Relaxed structures: Im-3m Fe(110) on Fm-3m K2SiF6(110)

8 cells of Fe(110) on 1 of K2SiF6(110), with [001] along [1-10]; the film is strained by −2.1% and −2.1% in the plane and +2.3% along its normal. The learned potential PET-MAD placed the film on the substrate, for up to three pairs of terminations. DFT then relaxed up to 6 Å on each side of the interface, with the rest of the substrate held and the rest of the film rigid, and the same atoms of each slab alone.

The interface (42 F, 48 Fe, 14 K and 7 Si atoms), relaxed in r2SCAN+rVV10:
111
Lattice="5.5895 0 0 0 7.9047 0 0 0 44.8" pbc="T T F"
F 1.22 0.007 6.535
F 4.361 0.007 6.534
Si 5.587 0.004 7.673
F 5.584 1.702 7.725
K 2.792 1.873 7.745
K 2.793 6.04 7.739
F 5.588 6.211 7.723
F 1.187 0.002 8.916
F 4.397 0.002 8.915
F 1.602 3.955 9.268
F 3.981 3.953 9.268
K 5.587 1.949 10.518
F 2.792 2.262 10.479
Si 2.793 3.955 10.481
F 2.791 5.647 10.483
K 5.587 5.956 10.517
F 1.592 3.955 11.672
F 3.993 3.953 11.672
F 1.201 0 12.154
F 4.388 0 12.154
Si 0 0 13.355
F 0 1.699 13.355
K 2.795 1.976 13.355
K 2.795 5.929 13.355
F 0 6.206 13.355
F 1.201 0 14.556
F 4.388 0 14.556
F 1.593 3.952 14.948
F 3.996 3.952 14.948
K 0 1.976 16.15
F 2.795 2.253 16.15
Si 2.795 3.952 16.15
F 2.795 5.651 16.15
K 0 5.929 16.15
F 1.593 3.952 17.351
F 3.996 3.952 17.351
F 1.201 0 17.743
F 4.388 0 17.743
Si 0 0 18.944
F 0 1.699 18.944
K 2.795 1.976 18.944
K 2.795 5.929 18.944
F 0 6.206 18.944
F 1.201 0 20.146
F 4.388 0 20.146
F 1.597 3.954 20.586
F 3.995 3.954 20.586
K 0.002 1.979 21.75
F 2.796 2.265 21.783
Si 2.796 3.954 21.782
F 2.797 5.643 21.783
K 0.002 5.93 21.751
F 1.602 3.955 22.984
F 3.991 3.954 22.984
F 1.214 0.004 23.315
F 4.38 0.003 23.314
Si 0.002 0.004 24.49
F 0.003 1.682 24.498
F 0.001 6.231 24.498
K 2.798 2.019 24.629
K 2.797 5.895 24.625
F 1.223 0.005 25.69
F 4.369 0.004 25.689
Fe 1.446 0.008 27.887
Fe 4.145 0.008 27.888
Fe 0 2.021 28.043
Fe 0 5.899 28.042
Fe 2.795 2.007 28.128
Fe 1.4 3.96 28.05
Fe 4.189 3.96 28.05
Fe 2.795 5.913 28.128
Fe 0 0.008 29.994
Fe 2.795 0.008 30.046
Fe 1.388 1.975 30.08
Fe 4.202 1.975 30.08
Fe 0 3.961 30.083
Fe 2.795 3.961 30.093
Fe 1.388 5.946 30.08
Fe 4.202 5.946 30.08
Fe 1.393 0.009 32.106
Fe 4.196 0.009 32.106
Fe 0 1.983 32.125
Fe 2.795 1.982 32.12
Fe 1.395 3.961 32.128
Fe 4.194 3.961 32.128
Fe 0 5.939 32.125
Fe 2.795 5.939 32.12
Fe 0 0.009 34.168
Fe 2.795 0.009 34.168
Fe 1.397 1.985 34.168
Fe 4.192 1.985 34.168
Fe 0 3.961 34.168
Fe 2.795 3.961 34.168
Fe 1.397 5.937 34.168
Fe 4.192 5.937 34.168
Fe 1.397 0.009 36.234
Fe 4.192 0.009 36.234
Fe 0 1.985 36.234
Fe 2.795 1.985 36.234
Fe 1.397 3.961 36.234
Fe 4.192 3.961 36.234
Fe 0 5.937 36.234
Fe 2.795 5.937 36.234
Fe 0 0.009 38.299
Fe 2.795 0.009 38.299
Fe 1.397 1.985 38.299
Fe 4.192 1.985 38.299
Fe 0 3.961 38.299
Fe 2.795 3.961 38.299
Fe 1.397 5.937 38.299
Fe 4.192 5.937 38.299

The slab of Fm-3m K2SiF6(110) alone (42 F, 14 K and 7 Si atoms), relaxed in r2SCAN+rVV10:
63
Lattice="5.5895 0 0 0 7.9047 0 0 0 33.6" pbc="T T F"
F 1.22 0.007 7.188
F 4.361 0.007 7.187
Si 5.587 0.004 8.325
F 5.584 1.702 8.378
K 2.792 1.873 8.398
K 2.793 6.04 8.392
F 5.588 6.211 8.376
F 1.187 0.002 9.568
F 4.397 0.002 9.568
F 1.602 3.955 9.921
F 3.981 3.953 9.921
F 2.792 2.262 11.132
Si 2.793 3.955 11.134
F 2.791 5.647 11.136
K 5.587 1.949 11.171
K 5.587 5.956 11.17
F 1.592 3.955 12.325
F 3.993 3.953 12.325
F 1.201 0 12.806
F 4.388 0 12.806
Si 0 0 14.008
F 0 1.699 14.008
K 2.795 1.976 14.008
K 2.795 5.929 14.008
F 0 6.206 14.008
F 1.201 0 15.209
F 4.388 0 15.209
F 1.593 3.952 15.601
F 3.996 3.952 15.601
K 0 1.976 16.802
F 2.795 2.253 16.802
Si 2.795 3.952 16.802
F 2.795 5.651 16.802
K 0 5.929 16.802
F 1.593 3.952 18.004
F 3.996 3.952 18.004
F 1.201 0 18.396
F 4.388 0 18.396
Si 0 0 19.597
F 0 1.699 19.597
K 2.795 1.976 19.597
K 2.795 5.929 19.597
F 0 6.206 19.597
F 1.201 0 20.799
F 4.388 0 20.799
F 1.599 3.954 21.264
F 3.998 3.953 21.265
K 0.004 1.952 22.435
K 0.004 5.952 22.436
F 2.798 2.26 22.456
Si 2.799 3.953 22.46
F 2.799 5.646 22.459
F 3.991 3.95 23.671
F 1.605 3.951 23.669
F 1.199 0 24.01
F 4.402 -0.001 24.011
F 0.006 1.696 25.198
K 2.801 1.864 25.2
K 2.801 6.039 25.203
F 0.007 6.207 25.198
Si 0.006 -0.001 25.255
F 1.232 -0.001 26.39
F 4.371 7.904 26.391

The strained slab of Im-3m Fe(110) alone (48 Fe atoms), relaxed in r2SCAN+rVV10:
48
Lattice="5.5895 0 0 0 7.9047 0 0 0 24" pbc="T T F"
Fe 1.394 0.013 6.866
Fe 4.189 0.013 6.866
Fe 2.791 1.99 6.866
Fe 5.586 1.99 6.866
Fe 1.394 3.966 6.866
Fe 4.189 3.966 6.866
Fe 2.791 5.942 6.866
Fe 5.586 5.942 6.866
Fe 2.791 0.013 8.909
Fe 5.586 0.013 8.909
Fe 1.394 1.99 8.909
Fe 4.189 1.99 8.909
Fe 2.791 3.966 8.909
Fe 5.586 3.966 8.909
Fe 1.394 5.942 8.909
Fe 4.189 5.942 8.909
Fe 1.394 0.014 10.968
Fe 4.189 0.014 10.968
Fe 2.791 1.99 10.968
Fe 5.586 1.99 10.968
Fe 1.394 3.966 10.968
Fe 4.189 3.966 10.968
Fe 2.791 5.942 10.968
Fe 5.586 5.942 10.968
Fe 2.791 0.014 13.033
Fe 5.586 0.014 13.033
Fe 1.394 1.99 13.033
Fe 4.189 1.99 13.033
Fe 2.791 3.966 13.033
Fe 5.586 3.966 13.033
Fe 1.394 5.942 13.033
Fe 4.189 5.942 13.033
Fe 1.394 0.014 15.098
Fe 4.189 0.014 15.098
Fe 2.791 1.99 15.098
Fe 5.586 1.99 15.098
Fe 1.394 3.966 15.098
Fe 4.189 3.966 15.098
Fe 2.791 5.942 15.098
Fe 5.586 5.942 15.098
Fe 2.791 0.014 17.164
Fe 5.586 0.014 17.164
Fe 1.394 1.99 17.164
Fe 4.189 1.99 17.164
Fe 2.791 3.966 17.164
Fe 5.586 3.966 17.164
Fe 1.394 5.942 17.164
Fe 4.189 5.942 17.164
